Relaxed surfaces of Ba4KNa3B24Se4 (C2)

Miller indices refer to the conventional cell with roughly a = 6.1 Å, b = 29.2 Å, c = 6.1 Å, beta = 90.0°. A slab's termination, or an adsorbate's site, needn't be the most stable one. Unless it was free, the lattice is the bulk crystal's, which may come from another functional.

A (15-2) slab (120 B, 20 Ba, 5 K, 15 Na and 20 Se atoms), relaxed in r2SCAN with the first 66 atoms held:
180
Lattice="13.5617 0 0 0.0008 16.1101 0 0 0 27.9553" pbc="T T F"
B 12.207 10.406 11.772
Se 6.782 1.113 11.945
B 11.801 13.63 11.944
B 8.138 7.61 11.969
B 9.343 8.869 12.117
Ba 5.426 11.189 12.135
Na 8.921 3.077 12.209
B 1.513 13.523 12.171
Se 4.069 5.192 12.342
B 12.603 8.769 12.34
B 2.714 14.773 12.303
B 12.207 12 12.511
B 3.673 8.642 12.615
Na 9.495 15.376 12.583
B 13.411 13.296 12.676
K 10.85 6.22 12.819
B 6.934 8.536 12.835
B 3.109 13.183 12.893
B 8.138 9.826 12.997
Se 2.713 0.516 13.162
B 4.069 7.055 13.207
B 7.743 13.056 13.167
Na 4.643 2.583 13.274
B 5.271 8.31 13.341
Ba 1.357 10.629 13.37
B 11.002 12.963 13.394
B 12.207 14.215 13.539
Se 0.001 4.584 13.555
B 8.544 8.193 13.563
B 8.138 11.421 13.737
B 13.157 8.062 13.845
B 9.339 12.724 13.894
Ba 5.426 15.048 13.925
Ba 6.782 5.641 14.045
B 2.868 7.968 14.077
B 12.613 12.62 14.123
B 4.069 9.265 14.231
B 0.001 6.469 14.429
B 3.663 12.49 14.403
Se 12.207 16.082 14.404
B 1.205 7.728 14.577
Ba 10.85 10.048 14.595
B 6.937 12.382 14.631
Na 0.783 1.936 14.668
Se 9.494 4.051 14.802
B 4.466 7.628 14.8
B 8.138 13.632 14.763
B 4.069 10.859 14.971
Na 1.357 14.236 15.042
B 9.098 7.501 15.074
B 5.274 12.155 15.136
K 2.713 5.079 15.279
B 12.358 7.395 15.295
B 8.534 12.042 15.353
B 0.001 8.685 15.457
B 13.167 11.915 15.627
Se 8.138 15.485 15.622
Na 10.067 1.442 15.733
B 9.494 5.915 15.666
B 10.695 7.169 15.8
Ba 6.782 9.488 15.829
B 2.865 11.823 15.853
Se 5.425 3.443 16.014
B 0.406 7.052 16.023
B 4.069 13.074 15.998
B 0.001 10.281 16.197
Se 5.142 0.936 7.406
K 0.158 8.839 7.709
Na 1.1 4.901 8.1
B 6.66 10.139 8.227
B 9.721 10.782 8.286
B 8.151 10.574 8.41
B 10.878 12.06 8.443
Ba 3.959 12.774 8.375
B 10.489 15.256 8.382
B 5.715 15.664 8.406
Se 2.8 7.045 8.494
Ba 8.354 0.942 8.721
B 11.228 10.562 8.77
B 10.801 13.676 8.796
B 0.135 15.22 8.823
B 1.253 0.35 8.905
B 2.315 10.451 8.99
B 12.054 15.046 8.961
Ba 9.523 7.981 9.12
Se 1.469 2.279 9.234
B 5.454 10.354 9.194
B 1.62 14.97 9.371
B 2.692 8.835 9.457
B 6.688 11.541 9.494
B 6.347 14.742 9.532
Ba 0.037 12.325 9.592
Se 12.272 6.391 9.671
B 3.881 10.069 9.694
B 9.616 14.651 9.781
B 7.313 10.038 9.933
B 10.828 15.941 9.909
B 11.856 9.766 10.146
B 6.751 13.133 10.078
K 5.417 7.523 10.201
B 7.977 14.431 10.233
Na 3.667 0.418 10.25
Na 5.669 4.075 10.325
B 1.514 9.698 10.413
B 11.187 14.364 10.478
Se 10.738 1.709 10.645
B 2.693 10.987 10.621
Na 12.745 3.725 10.71
B 12.242 8.187 10.73
B 2.333 14.176 10.71
B 13.425 9.461 10.896
Se 8.084 5.733 11.012
Ba 9.456 11.804 10.988
B 5.554 14.104 10.975
B 3.116 9.36 11.127
B 6.771 15.371 11.097
B 2.707 12.559 11.307
B 7.759 9.218 11.376
Ba 13.486 0.166 11.538
Ba 1.411 6.802 11.492
B 3.917 13.865 11.454
B 11.009 9.092 11.601
B 7.177 13.774 11.683
B 5.026 6.913 16.283
Ba 12.277 4.422 16.426
B 1.204 11.596 16.37
B 8.288 6.827 16.524
Ba 10.832 13.873 16.465
B 4.451 11.472 16.592
B 9.499 8.129 16.666
B 9.095 11.326 16.823
B 5.432 5.316 16.875
Se 4.03 14.924 16.94
Na 6.122 0.769 17.009
B 6.646 6.589 16.999
Ba 2.75 8.869 16.976
B 12.347 11.227 17.065
B 13.543 12.483 17.249
Se 1.5 2.862 17.32
B 9.866 6.504 17.261
B 9.51 9.706 17.349
B 1.008 6.314 17.497
B 10.686 11 17.533
Na 6.967 13.022 17.588
B 4.22 6.268 17.731
Na 1.584 0.184 17.765
K 8.206 3.982 17.829
B 0.357 10.903 17.821
B 5.447 7.571 17.875
B 4.909 10.657 18.023
B 1.375 4.74 18.077
B 2.577 6.039 18.197
B 8.318 10.644 18.259
B 5.838 5.961 18.436
Ba 12.16 8.364 18.389
Se 13.467 14.204 18.403
B 5.505 9.158 18.461
B 9.502 11.88 18.483
B 10.6 5.732 18.604
Se 10.796 2.309 18.689
B 6.74 10.377 18.757
Ba 2.732 12.64 18.902
B 10.951 4.227 19.04
B 0.156 5.63 19.03
B 9.89 10.273 18.971
B 12.072 5.486 19.153
B 1.391 6.99 19.187
B 0.977 10.107 19.206
Ba 3.89 3.69 19.27
Se 9.353 13.686 19.375
B 1.311 8.606 19.526
B 4.064 10.07 19.539
B 1.724 5.409 19.607
Ba 8.218 7.967 19.625
B 2.493 9.866 19.667
B 5.544 10.547 19.743
Na 11.202 15.782 19.721
B 6.34 5.339 19.811
Na 11.904 11.895 19.791
Se 6.81 4.431 21.275
